Relaxed crystal structures

Cs2KCa2F7 (I4/mmm), relaxed in HSE06:
{"group": "I4/mmm", "cell": {"a": 4.486, "c": 23.842}, "sites": [["Cs", "4e", 0, 0, 0.1858], ["K", "2a", 0, 0, 0], ["Ca", "4e", 0, 0, 0.407], ["F", "2b", 0, 0, 0.5], ["F", "4e", 0, 0, 0.3119], ["F", "8g", 0, 0.5, 0.0905]]}

CaThF6 (P321), relaxed in HSE06:
{"group": "P321", "cell": {"a": 7.121, "c": 7.267}, "sites": [["Th", "3e", 0.654, 0, 0], ["Ca", "3f", 0.3292, 0, 0.5], ["F", "6g", 0.3972, 0.0772, 0.8437], ["F", "6g", 0.659, 0.9396, 0.7016], ["F", "2d", "1/3", "2/3", 0.9186], ["F", "2d", "1/3", "2/3", 0.4652], ["F", "1a", 0, 0, 0], ["F", "1b", 0, 0, 0.5]]}

CaPbF4 (Fd-3m), relaxed in HSE06:
{"group": "Fd-3m", "origin": 2, "cell": {"a": 11.445}, "sites": [["Ca", "16c", 0, 0, 0], ["Pb", "16d", 0.5, 0.5, 0.5], ["F", "48f", 0.3633, 0.125, 0.125], ["F", "8a", 0.125, 0.125, 0.125], ["F", "8b", 0.375, 0.375, 0.375]]}

Li2CaPbF6 (Fm-3m), relaxed in HSE06:
{"group": "Fm-3m", "cell": {"a": 7.625}, "sites": [["Pb", "4a", 0, 0, 0], ["Ca", "4b", 0.5, 0.5, 0.5], ["Li", "8c", 0.25, 0.25, 0.25], ["F", "24d", 0, 0.25, 0.25]]}

Ca3PbF8 (Pm-3m), relaxed in HSE06:
{"group": "Pm-3m", "cell": {"a": 5.598}, "sites": [["Pb", "1a", 0, 0, 0], ["Ca", "3c", 0, 0.5, 0.5], ["F", "8g", 0.2586, 0.2586, 0.2586]]}

CaThF6 (I213), relaxed in r2SCAN:
{"group": "I2_13", "cell": {"a": 9.723}, "sites": [["Th", "8a", 0.206, 0.206, 0.206], ["Ca", "8a", 0.4764, 0.4764, 0.4764], ["F", "24c", 0.4047, 0.1413, 0.3152], ["F", "24c", 0.4627, 0.6256, 0.6644]]}

Cs2CaGeF6 (Fm-3m), relaxed in HSE06:
{"group": "Fm-3m", "cell": {"a": 9.08}, "sites": [["Ge", "4a", 0, 0, 0], ["Ca", "4b", 0.5, 0.5, 0.5], ["Cs", "8c", 0.25, 0.25, 0.25], ["F", "24e", 0.2497, 0, 0]]}

Cs2CaZnF6 (Fm-3m), relaxed in r2SCAN:
{"group": "Fm-3m", "cell": {"a": 8.715}, "sites": [["Zn", "4a", 0, 0, 0], ["Ca", "4b", 0.5, 0.5, 0.5], ["Cs", "8c", 0.25, 0.25, 0.25], ["F", "24e", 0.2381, 0, 0]]}

Tl2CaZnF6 (Fm-3m), relaxed in HSE06:
{"group": "Fm-3m", "cell": {"a": 8.626}, "sites": [["Zn", "4a", 0, 0, 0], ["Ca", "4b", 0.5, 0.5, 0.5], ["Tl", "8c", 0.25, 0.25, 0.25], ["F", "24e", 0.2386, 0, 0]]}
